Relaxed structures from a DFT study of Sb substituting for Si at the Σ9 (221)[1-10] symmetric tilt grain boundary in fluorite CoSi2

They can include metastable forms and reference structures, such as a clean host or a free molecule. Learned potentials proposed many of the starting structures, and made any amorphous part.

A periodic cell (Co84SbSi167), relaxed in r2SCAN with the first 42 atoms held:
252
Lattice="11.276 0 0 0 11.276 0 0 0 24.9794" pbc="T T T"
Si 0.94 6.16 0.242
Si 4.698 6.16 0.242
Si 8.457 6.16 0.242
Co 2.819 4.987 0.597
Co 6.578 4.987 0.597
Co 10.336 4.987 0.597
Si 0.94 3.656 0.816
Si 4.698 3.656 0.816
Si 8.457 3.656 0.816
Si 2.819 9.243 1.074
Si 6.578 9.243 1.074
Si 10.336 9.243 1.074
Co 0.94 8.095 1.354
Co 4.698 8.095 1.354
Co 8.457 8.095 1.354
Si 2.819 6.859 1.876
Si 6.578 6.859 1.876
Si 10.336 6.859 1.876
Si 0.94 1.265 1.994
Si 4.698 1.265 1.994
Si 8.457 1.265 1.994
Si 0.94 6.903 22.986
Si 4.698 6.903 22.986
Si 8.457 6.903 22.986
Si 2.819 1.221 23.104
Si 6.578 1.221 23.104
Si 10.336 1.221 23.104
Co 0.94 2.457 23.626
Co 4.698 2.457 23.626
Co 8.457 2.457 23.626
Si 2.819 3.605 23.905
Si 6.578 3.605 23.905
Si 10.336 3.605 23.905
Si 0.94 9.294 24.164
Si 4.698 9.294 24.164
Si 8.457 9.294 24.164
Co 2.819 10.625 24.382
Co 6.578 10.625 24.382
Co 10.336 10.625 24.382
Si 0.94 0.522 24.738
Si 4.698 0.522 24.738
Si 8.457 0.522 24.738
Co 2.82 0.006 2.098
Co 6.578 0.007 2.096
Co 10.336 0.006 2.098
Si 2.819 4.386 2.746
Si 6.577 4.388 2.748
Si 10.336 4.386 2.746
Si 0.94 9.988 2.706
Si 4.699 9.987 2.707
Si 8.457 9.987 2.707
Co 0.94 3.138 3.102
Co 4.699 3.139 3.105
Co 8.457 3.139 3.105
Si 2.82 1.877 3.566
Si 6.579 1.878 3.565
Si 10.337 1.877 3.566
Si 0.94 7.503 3.61
Si 4.699 7.504 3.612
Si 8.457 7.504 3.612
Co 2.82 6.271 4.066
Co 6.578 6.272 4.071
Co 10.336 6.271 4.066
Si 2.822 10.669 4.402
Si 6.58 10.672 4.401
Si 10.338 10.67 4.403
Si 0.941 5.009 4.483
Si 4.699 5.009 4.493
Si 8.458 5.008 4.493
Co 0.943 9.421 4.868
Co 4.704 9.422 4.871
Co 8.457 9.423 4.871
Si 0.944 2.526 5.343
Si 4.703 2.535 5.35
Si 8.46 2.535 5.35
Si 2.824 8.166 5.365
Si 6.581 8.162 5.378
Si 10.337 8.166 5.365
Co 2.825 1.268 5.754
Co 6.582 1.271 5.751
Co 10.339 1.268 5.754
Si 0.944 0.017 6.199
Si 4.705 0.016 6.203
Si 8.46 0.017 6.203
Si 2.824 5.64 6.256
Si 6.582 5.646 6.261
Si 10.341 5.639 6.256
Co 0.945 4.379 6.697
Co 4.704 4.388 6.718
Co 8.461 4.388 6.718
Si 2.825 3.123 7.122
Si 6.583 3.124 7.121
Si 10.341 3.123 7.122
Si 0.946 8.778 7.082
Si 4.711 8.785 7.085
Si 8.457 8.785 7.085
Co 2.835 7.524 7.571
Co 6.584 7.524 7.598
Co 10.334 7.524 7.571
Si 2.835 0.652 7.977
Si 6.587 0.658 7.974
Si 10.339 0.652 7.977
Si 0.947 6.273 8.014
Si 4.721 6.265 8.046
Si 8.449 6.265 8.046
Co 0.949 10.668 8.387
Co 4.72 10.669 8.397
Co 8.454 10.669 8.397
Si 2.841 9.442 8.84
Si 10.334 9.442 8.839
Si 0.947 3.76 8.88
Si 4.706 3.781 8.907
Si 8.465 3.781 8.908
Si 6.587 9.428 8.876
Co 2.834 2.514 9.377
Co 6.587 2.515 9.369
Co 10.338 2.515 9.378
Si 0.949 1.29 9.723
Si 4.712 1.272 9.727
Si 8.462 1.272 9.728
Si 2.908 6.931 9.708
Si 10.266 6.93 9.708
Si 6.587 6.962 9.771
Co 0.948 5.618 10.231
Co 4.723 5.655 10.365
Co 8.448 5.655 10.365
Si 2.83 4.405 10.483
Si 6.586 4.39 10.473
Si 10.343 4.405 10.484
Si 4.75 10.102 10.601
Si 8.427 10.102 10.6
Si 0.951 10.179 10.567
Co 2.919 8.908 11.078
Co 10.26 8.908 11.076
Co 6.59 8.838 11.164
Si 4.721 7.676 11.426
Si 8.459 7.676 11.426
Sb 0.952 7.688 11.466
Si 2.832 2.024 11.694
Si 6.588 2.029 11.685
Si 10.343 2.024 11.694
Co 0.95 0.694 11.892
Co 4.717 0.695 11.885
Co 8.458 0.695 11.886
Si 2.839 10.798 12.251
Si 6.588 10.788 12.263
Si 10.337 10.797 12.251
Si 6.598 5.069 12.727
Si 2.853 5.043 12.762
Si 10.343 5.041 12.763
Co 4.724 6.251 13.076
Co 8.47 6.25 13.075
Co 0.959 6.199 13.226
Si 6.595 7.586 13.306
Si 2.908 7.523 13.431
Si 10.28 7.522 13.434
Si 0.957 2.015 13.603
Si 4.719 2.017 13.597
Si 8.47 2.017 13.598
Co 2.841 3.146 13.909
Co 10.348 3.145 13.91
Co 6.594 3.164 13.881
Si 0.955 4.354 14.442
Si 4.718 4.395 14.388
Si 8.469 4.395 14.388
Si 2.838 9.973 14.467
Si 6.593 9.974 14.472
Si 10.348 9.974 14.467
Co 0.955 11.235 14.583
Co 4.717 11.242 14.586
Co 8.467 11.242 14.587
Si 2.835 1.248 15.227
Si 10.348 1.248 15.227
Si 6.592 1.264 15.219
Si 4.722 6.862 15.249
Si 8.463 6.862 15.248
Si 0.955 6.862 15.333
Co 2.838 8.122 15.632
Co 6.592 8.114 15.599
Co 10.346 8.123 15.634
Si 2.836 3.759 16.149
Si 6.592 3.761 16.131
Si 10.347 3.759 16.149
Si 0.953 9.391 16.076
Si 4.716 9.387 16.072
Si 8.465 9.387 16.073
Co 0.952 4.981 16.623
Co 4.713 4.995 16.581
Co 8.468 4.995 16.581
Si 0.951 0.588 16.907
Si 4.713 0.59 16.906
Si 8.465 0.59 16.906
Si 2.836 6.252 17.025
Si 6.59 6.257 17.008
Si 10.343 6.252 17.026
Co 2.831 1.832 17.39
Co 6.588 1.842 17.384
Co 10.345 1.831 17.39
Si 6.587 8.733 17.847
Si 0.949 3.085 17.904
Si 4.708 3.103 17.891
Si 8.466 3.103 17.891
Si 2.83 8.738 17.867
Si 10.344 8.738 17.867
Co 0.948 10.002 18.264
Co 4.71 10.002 18.26
Co 8.461 10.002 18.26
Si 2.829 11.248 18.727
Si 10.341 11.248 18.727
Si 6.585 11.255 18.723
Si 0.948 5.637 18.796
Si 4.707 5.633 18.773
Si 8.464 5.633 18.773
Co 2.829 6.888 19.236
Co 6.585 6.887 19.224
Co 10.341 6.888 19.236
Si 2.826 2.502 19.602
Si 6.584 2.505 19.597
Si 10.341 2.502 19.602
Si 0.946 8.153 19.637
Si 4.707 8.153 19.634
Si 8.46 8.153 19.634
Co 0.945 3.76 20.11
Co 4.703 3.764 20.102
Co 8.463 3.764 20.102
Si 0.943 10.633 20.484
Si 4.703 10.634 20.482
Si 8.459 10.634 20.482
Si 2.824 5.014 20.581
Si 6.582 5.015 20.574
Si 10.34 5.014 20.581
Co 2.823 0.619 20.913
Co 6.58 0.622 20.911
Co 10.338 0.619 20.913
Si 0.942 1.847 21.372
Si 4.7 1.852 21.37
Si 8.459 1.852 21.37
Si 2.822 7.507 21.415
Si 6.58 7.506 21.41
Si 10.338 7.507 21.416
Co 0.941 8.772 21.876
Co 4.701 8.772 21.874
Co 8.457 8.772 21.874
Si 2.82 10.015 22.237
Si 6.578 10.017 22.236
Si 10.336 10.015 22.237
Si 0.942 4.343 22.271
Si 4.701 4.343 22.267
Si 8.458 4.343 22.267
Co 2.82 5.64 22.881
Co 6.578 5.639 22.875
Co 10.337 5.64 22.881

A slab (Co84SbSi167), relaxed in r2SCAN with the first 42 atoms held:
252
Lattice="11.276 0 0 0 11.276 0 0 0 37.57" pbc="T T F"
Si 0.838 6.887 16.794
Si 4.597 6.887 16.794
Si 8.356 6.887 16.794
Si 2.748 1.218 16.913
Si 6.507 1.218 16.913
Si 10.266 1.218 16.913
Co 0.875 2.453 17.428
Co 4.633 2.453 17.428
Co 8.392 2.453 17.428
Si 2.754 3.601 17.701
Si 6.513 3.601 17.701
Si 10.271 3.601 17.701
Si 0.875 9.292 17.97
Si 4.634 9.292 17.97
Si 8.392 9.292 17.97
Co 2.731 10.625 18.199
Co 6.49 10.625 18.199
Co 10.249 10.625 18.199
Si 0.838 0.519 18.541
Si 4.596 0.519 18.541
Si 8.355 0.519 18.541
Si 1.045 6.157 19.025
Si 4.804 6.157 19.025
Si 8.562 6.157 19.025
Co 2.91 4.987 19.367
Co 6.669 4.987 19.367
Co 10.427 4.987 19.367
Si 1.008 3.654 19.596
Si 4.766 3.654 19.596
Si 8.525 3.654 19.596
Si 2.888 9.239 19.865
Si 6.646 9.239 19.865
Si 10.405 9.239 19.865
Co 1.008 8.091 20.138
Co 4.767 8.091 20.138
Co 8.525 8.091 20.138
Si 2.893 6.856 20.653
Si 6.652 6.856 20.653
Si 10.41 6.856 20.653
Si 1.044 1.249 20.772
Si 4.803 1.249 20.772
Si 8.562 1.249 20.772
Si 2.748 5.019 6.489
Si 6.507 5.019 6.489
Si 10.265 5.019 6.489
Co 0.868 6.322 6.801
Co 4.627 6.323 6.801
Co 8.386 6.322 6.801
Si 2.748 7.509 7.314
Si 6.507 7.509 7.314
Si 10.265 7.509 7.314
Si 0.868 1.927 7.37
Si 4.627 1.927 7.37
Si 8.385 1.927 7.37
Co 2.747 3.144 7.698
Co 6.505 3.144 7.698
Co 10.264 3.144 7.698
Si 0.867 4.42 8.096
Si 4.626 4.421 8.096
Si 8.384 4.42 8.096
Si 2.747 10.041 8.154
Si 6.505 10.041 8.154
Si 10.264 10.041 8.154
Co 0.867 11.244 8.524
Co 4.625 11.243 8.524
Co 8.384 11.244 8.524
Si 2.746 1.246 8.992
Si 6.505 1.246 8.992
Si 10.264 1.246 8.992
Si 0.869 6.904 9.005
Si 4.628 6.904 9.005
Si 8.386 6.904 9.005
Co 2.748 8.144 9.485
Co 6.507 8.144 9.485
Co 10.266 8.144 9.485
Si 2.746 3.773 9.892
Si 6.505 3.773 9.892
Si 10.263 3.773 9.892
Si 0.867 9.394 9.896
Si 4.626 9.394 9.896
Si 8.385 9.394 9.896
Co 0.866 5.027 10.327
Co 4.625 5.027 10.327
Co 8.383 5.027 10.328
Si 0.864 0.616 10.739
Si 4.623 0.616 10.739
Si 8.381 0.616 10.739
Si 2.744 6.26 10.801
Si 6.503 6.26 10.801
Si 10.261 6.26 10.801
Co 2.742 1.877 11.196
Co 6.501 1.876 11.197
Co 10.26 1.876 11.196
Si 0.862 3.134 11.651
Si 4.62 3.134 11.651
Si 8.379 3.134 11.651
Si 2.741 8.766 11.696
Si 6.5 8.767 11.696
Si 10.258 8.767 11.696
Co 0.862 10.025 12.104
Co 4.621 10.025 12.104
Co 8.38 10.025 12.104
Si 2.741 11.274 12.517
Si 6.5 11.274 12.517
Si 10.258 11.274 12.517
Si 0.861 5.638 12.552
Si 4.619 5.638 12.552
Si 8.378 5.638 12.552
Co 2.739 6.884 13.024
Co 6.498 6.884 13.024
Co 10.256 6.884 13.024
Si 2.738 2.517 13.409
Si 6.497 2.517 13.409
Si 10.256 2.517 13.409
Si 0.858 8.152 13.439
Si 4.616 8.152 13.439
Si 8.375 8.152 13.439
Co 0.857 3.77 13.885
Co 4.615 3.77 13.885
Co 8.374 3.77 13.885
Si 0.859 10.636 14.315
Si 4.618 10.636 14.315
Si 8.377 10.636 14.315
Si 2.734 5.015 14.365
Si 6.493 5.015 14.364
Si 10.252 5.015 14.364
Co 2.738 0.625 14.717
Co 6.497 0.625 14.717
Co 10.256 0.625 14.717
Si 0.858 1.859 15.167
Si 4.617 1.859 15.167
Si 8.376 1.859 15.167
Si 2.727 7.502 15.213
Si 6.486 7.502 15.213
Si 10.244 7.502 15.213
Co 0.852 8.762 15.685
Co 4.61 8.762 15.686
Co 8.369 8.762 15.685
Si 2.733 10.015 16.049
Si 6.491 10.015 16.049
Si 10.25 10.015 16.049
Si 0.855 4.339 16.059
Si 4.613 4.339 16.059
Si 8.372 4.339 16.059
Co 2.722 5.629 16.668
Co 6.481 5.629 16.667
Co 10.239 5.628 16.666
Co 2.921 11.266 20.894
Co 6.68 11.265 20.9
Co 10.438 11.265 20.901
Si 2.909 4.376 21.518
Si 6.669 4.377 21.517
Si 10.426 4.377 21.517
Si 1.032 9.976 21.51
Si 4.79 9.976 21.51
Si 8.549 9.975 21.509
Co 1.031 3.124 21.88
Co 4.793 3.124 21.88
Co 8.55 3.123 21.881
Si 2.918 1.862 22.35
Si 6.676 1.862 22.353
Si 10.436 1.862 22.354
Si 1.027 7.498 22.4
Si 4.785 7.498 22.4
Si 8.544 7.496 22.399
Co 6.665 6.262 22.849
Co 10.425 6.262 22.849
Co 2.907 6.263 22.85
Si 8.547 4.997 23.248
Si 6.673 10.649 23.202
Si 10.431 10.649 23.202
Si 2.913 10.652 23.2
Si 1.03 4.997 23.251
Si 4.787 4.997 23.25
Co 1.035 9.406 23.686
Co 4.794 9.406 23.685
Co 8.552 9.403 23.682
Si 1.039 2.51 24.126
Si 4.794 2.51 24.126
Si 8.555 2.509 24.126
Si 2.914 8.152 24.164
Si 6.672 8.151 24.161
Si 10.432 8.151 24.161
Co 2.917 1.244 24.535
Co 6.673 1.239 24.542
Co 10.436 1.239 24.542
Si 1.041 11.27 25.027
Si 4.793 11.27 25.027
Si 8.555 11.271 25.017
Si 2.917 5.637 25.052
Si 6.672 5.638 25.05
Si 10.437 5.638 25.05
Co 1.041 4.385 25.462
Co 4.794 4.385 25.461
Co 8.556 4.389 25.455
Si 2.918 3.119 25.876
Si 6.678 3.129 25.859
Si 10.434 3.129 25.859
Si 1.042 8.771 25.921
Si 4.794 8.772 25.921
Si 8.556 8.766 25.914
Co 2.919 7.515 26.376
Co 6.675 7.514 26.377
Co 10.439 7.515 26.376
Si 2.921 0.619 26.749
Si 6.674 0.612 26.765
Si 10.443 0.611 26.765
Si 1.043 6.251 26.829
Si 4.796 6.25 26.829
Si 8.558 6.253 26.821
Co 8.56 10.653 27.242
Co 1.053 10.659 27.259
Co 4.791 10.659 27.259
Si 1.047 3.745 27.668
Si 4.799 3.745 27.668
Si 8.561 3.756 27.663
Si 2.923 9.395 27.706
Si 6.676 9.406 27.681
Si 10.445 9.406 27.68
Co 2.924 2.485 28.086
Co 6.685 2.502 28.057
Co 10.439 2.502 28.058
Si 1.037 1.263 28.575
Si 4.813 1.263 28.576
Si 8.562 1.266 28.553
Si 2.923 6.885 28.582
Si 6.682 6.875 28.579
Si 10.439 6.876 28.579
Co 1.048 5.591 29.04
Co 4.797 5.591 29.041
Co 8.56 5.602 29.034
Si 2.923 4.382 29.419
Si 6.681 4.39 29.415
Si 10.44 4.39 29.414
Si 1.045 10.068 29.486
Si 4.801 10.068 29.486
Si 8.561 10.057 29.466
Co 2.923 8.76 29.902
Co 6.678 8.782 29.88
Co 10.443 8.783 29.878
Si 6.696 1.899 30.24
Si 10.428 1.898 30.24
Si 4.818 7.55 30.174
Si 1.03 7.55 30.172
Si 8.562 7.559 30.188
Si 2.924 1.855 30.258
Co 0.992 0.703 30.777
Co 4.856 0.703 30.777
Co 8.562 0.699 30.763
Si 6.712 10.673 31.061
Si 10.412 10.673 31.061
Sb 2.924 10.547 31.64

A slab (Co84SbSi167), relaxed in r2SCAN with the first 42 atoms held:
252
Lattice="11.276 0 0 0 11.276 0 0 0 37.57" pbc="T T F"
Si 0.838 6.887 16.794
Si 4.597 6.887 16.794
Si 8.356 6.887 16.794
Si 2.748 1.218 16.913
Si 6.507 1.218 16.913
Si 10.266 1.218 16.913
Co 0.875 2.453 17.428
Co 4.633 2.453 17.428
Co 8.392 2.453 17.428
Si 2.754 3.601 17.701
Si 6.513 3.601 17.701
Si 10.271 3.601 17.701
Si 0.875 9.292 17.97
Si 4.634 9.292 17.97
Si 8.392 9.292 17.97
Co 2.731 10.625 18.199
Co 6.49 10.625 18.199
Co 10.249 10.625 18.199
Si 0.838 0.519 18.541
Si 4.596 0.519 18.541
Si 8.355 0.519 18.541
Si 1.045 6.157 19.025
Si 4.804 6.157 19.025
Si 8.562 6.157 19.025
Co 2.91 4.987 19.367
Co 6.669 4.987 19.367
Co 10.427 4.987 19.367
Si 1.008 3.654 19.596
Si 4.766 3.654 19.596
Si 8.525 3.654 19.596
Si 2.888 9.239 19.865
Si 6.646 9.239 19.865
Si 10.405 9.239 19.865
Co 1.008 8.091 20.138
Co 4.767 8.091 20.138
Co 8.525 8.091 20.138
Si 2.893 6.856 20.653
Si 6.652 6.856 20.653
Si 10.41 6.856 20.653
Si 1.044 1.249 20.772
Si 4.803 1.249 20.772
Si 8.562 1.249 20.772
Si 2.748 5.024 6.491
Si 6.506 5.024 6.491
Si 10.265 5.024 6.491
Co 0.868 6.328 6.803
Co 4.626 6.328 6.803
Co 8.385 6.328 6.803
Si 2.748 7.515 7.315
Si 6.506 7.515 7.316
Si 10.265 7.515 7.316
Si 0.868 1.932 7.374
Si 4.626 1.932 7.374
Si 8.385 1.932 7.374
Co 2.746 3.15 7.701
Co 6.505 3.15 7.701
Co 10.263 3.15 7.701
Si 0.867 4.425 8.098
Si 4.625 4.425 8.098
Si 8.384 4.425 8.098
Si 2.746 10.045 8.156
Si 6.505 10.045 8.156
Si 10.263 10.045 8.156
Co 0.866 11.248 8.526
Co 4.625 11.248 8.526
Co 8.383 11.248 8.527
Si 6.504 1.25 8.993
Si 2.746 1.25 8.993
Si 10.263 1.25 8.993
Si 0.869 6.908 9.006
Si 4.627 6.908 9.006
Si 8.386 6.908 9.006
Co 2.748 8.147 9.487
Co 6.506 8.147 9.487
Co 10.265 8.147 9.487
Si 2.746 3.777 9.894
Si 6.504 3.777 9.894
Si 10.263 3.777 9.894
Si 0.867 9.398 9.897
Si 4.625 9.398 9.897
Si 8.384 9.398 9.897
Co 0.866 5.031 10.329
Co 4.624 5.031 10.329
Co 8.383 5.031 10.329
Si 0.864 0.62 10.74
Si 4.622 0.62 10.74
Si 8.381 0.62 10.74
Si 2.744 6.264 10.802
Si 6.502 6.264 10.802
Si 10.261 6.264 10.802
Co 2.742 1.88 11.198
Co 6.5 1.88 11.198
Co 10.259 1.88 11.198
Si 0.861 3.137 11.652
Si 4.62 3.137 11.651
Si 8.379 3.137 11.651
Si 2.741 8.77 11.697
Si 6.499 8.77 11.697
Si 10.258 8.77 11.697
Co 0.862 10.028 12.105
Co 4.62 10.028 12.105
Co 8.379 10.028 12.105
Si 2.741 0.001 12.517
Si 6.499 0.001 12.517
Si 10.258 0.001 12.517
Si 0.86 5.641 12.553
Si 4.619 5.641 12.553
Si 8.377 5.641 12.553
Co 2.739 6.887 13.025
Co 6.497 6.887 13.025
Co 10.256 6.887 13.025
Si 2.738 2.519 13.41
Si 6.497 2.519 13.41
Si 10.255 2.519 13.41
Si 0.857 8.155 13.439
Si 4.616 8.155 13.439
Si 8.375 8.155 13.439
Co 0.856 3.772 13.885
Co 4.615 3.772 13.885
Co 8.374 3.772 13.885
Si 0.859 10.637 14.316
Si 4.618 10.637 14.316
Si 8.376 10.637 14.316
Si 2.734 5.017 14.364
Si 6.493 5.017 14.364
Si 10.251 5.017 14.364
Co 2.738 0.627 14.717
Co 6.497 0.627 14.717
Co 10.255 0.627 14.717
Si 0.858 1.861 15.167
Si 4.617 1.861 15.167
Si 8.375 1.861 15.167
Si 2.727 7.503 15.214
Si 6.485 7.503 15.214
Si 10.244 7.503 15.214
Co 0.852 8.763 15.686
Co 4.61 8.763 15.686
Co 8.369 8.762 15.686
Si 2.732 10.015 16.049
Si 6.491 10.016 16.049
Si 10.25 10.016 16.049
Si 0.854 4.339 16.059
Si 4.613 4.339 16.059
Si 8.372 4.339 16.059
Co 2.722 5.628 16.665
Co 6.481 5.629 16.666
Co 10.239 5.629 16.666
Co 2.921 11.268 20.905
Co 6.681 11.268 20.894
Co 10.438 11.267 20.894
Si 2.909 4.377 21.52
Si 6.666 4.377 21.517
Si 10.429 4.377 21.517
Si 1.032 9.977 21.504
Si 4.79 9.978 21.504
Si 8.549 9.977 21.502
Co 1.033 3.124 21.881
Co 4.791 3.124 21.881
Co 8.55 3.126 21.877
Si 6.676 1.866 22.347
Si 10.436 1.866 22.347
Si 2.918 1.866 22.365
Si 1.028 7.496 22.397
Si 4.785 7.496 22.397
Si 8.545 7.495 22.397
Co 6.664 6.262 22.849
Co 10.427 6.262 22.849
Co 2.908 6.262 22.85
Si 8.547 5 23.245
Si 2.914 10.661 23.208
Si 6.672 10.653 23.195
Si 10.431 10.654 23.196
Si 1.032 4.993 23.265
Si 4.787 4.993 23.265
Co 1.037 9.409 23.676
Co 4.793 9.409 23.676
Co 8.553 9.408 23.675
Si 1.042 2.518 24.13
Si 4.791 2.518 24.129
Si 8.555 2.518 24.12
Si 2.915 8.155 24.148
Si 6.673 8.157 24.148
Si 10.432 8.157 24.148
Co 6.676 1.248 24.53
Co 10.434 1.248 24.53
Co 2.917 1.256 24.565
Si 1.036 0.007 25.001
Si 4.797 0.007 25.001
Si 8.555 0.003 25.004
Si 6.664 5.633 25.048
Si 10.445 5.633 25.048
Si 2.917 5.63 25.05
Co 1.053 4.375 25.483
Co 4.783 4.375 25.482
Co 8.556 4.394 25.455
Si 6.678 3.132 25.853
Si 10.435 3.132 25.853
Si 1.039 8.766 25.903
Si 4.797 8.767 25.903
Si 8.556 8.777 25.906
Si 2.919 3.107 25.954
Co 2.919 7.51 26.361
Co 6.68 7.52 26.361
Co 10.435 7.52 26.36
Si 2.921 0.632 26.794
Si 6.682 0.629 26.756
Si 10.437 0.629 26.756
Si 1.037 6.262 26.812
Si 4.803 6.262 26.811
Si 8.558 6.264 26.814
Co 1.036 10.655 27.213
Co 4.809 10.656 27.214
Co 8.561 10.668 27.23
Si 2.924 9.422 27.641
Si 1.046 3.766 27.696
Si 4.798 3.766 27.696
Si 8.561 3.787 27.671
Si 6.688 9.413 27.668
Si 10.435 9.413 27.667
Co 6.695 2.521 28.049
Co 10.43 2.521 28.048
Co 2.924 2.475 28.193
Si 1.011 1.267 28.511
Si 4.839 1.268 28.512
Si 8.563 1.279 28.54
Si 2.923 6.918 28.577
Si 6.694 6.912 28.572
Si 10.429 6.912 28.571
Co 8.562 5.638 29.031
Co 1.03 5.651 29.022
Co 4.816 5.652 29.021
Si 6.688 4.407 29.404
Si 10.436 4.407 29.405
Si 2.924 4.476 29.36
Si 1.033 10.085 29.448
Si 4.816 10.086 29.449
Si 8.563 10.086 29.459
Co 2.925 8.835 29.844
Co 6.689 8.813 29.878
Co 10.437 8.812 29.876
Si 1.051 7.599 30.18
Si 4.801 7.6 30.18
Si 8.563 7.581 30.197
Si 6.719 1.945 30.252
Si 10.409 1.943 30.251
Co 1.01 0.73 30.691
Co 4.843 0.731 30.693
Co 8.563 0.727 30.75
Sb 2.926 2.36 30.959
Si 2.926 10.739 30.997
Si 6.68 10.733 31.033
Si 10.447 10.734 31.031
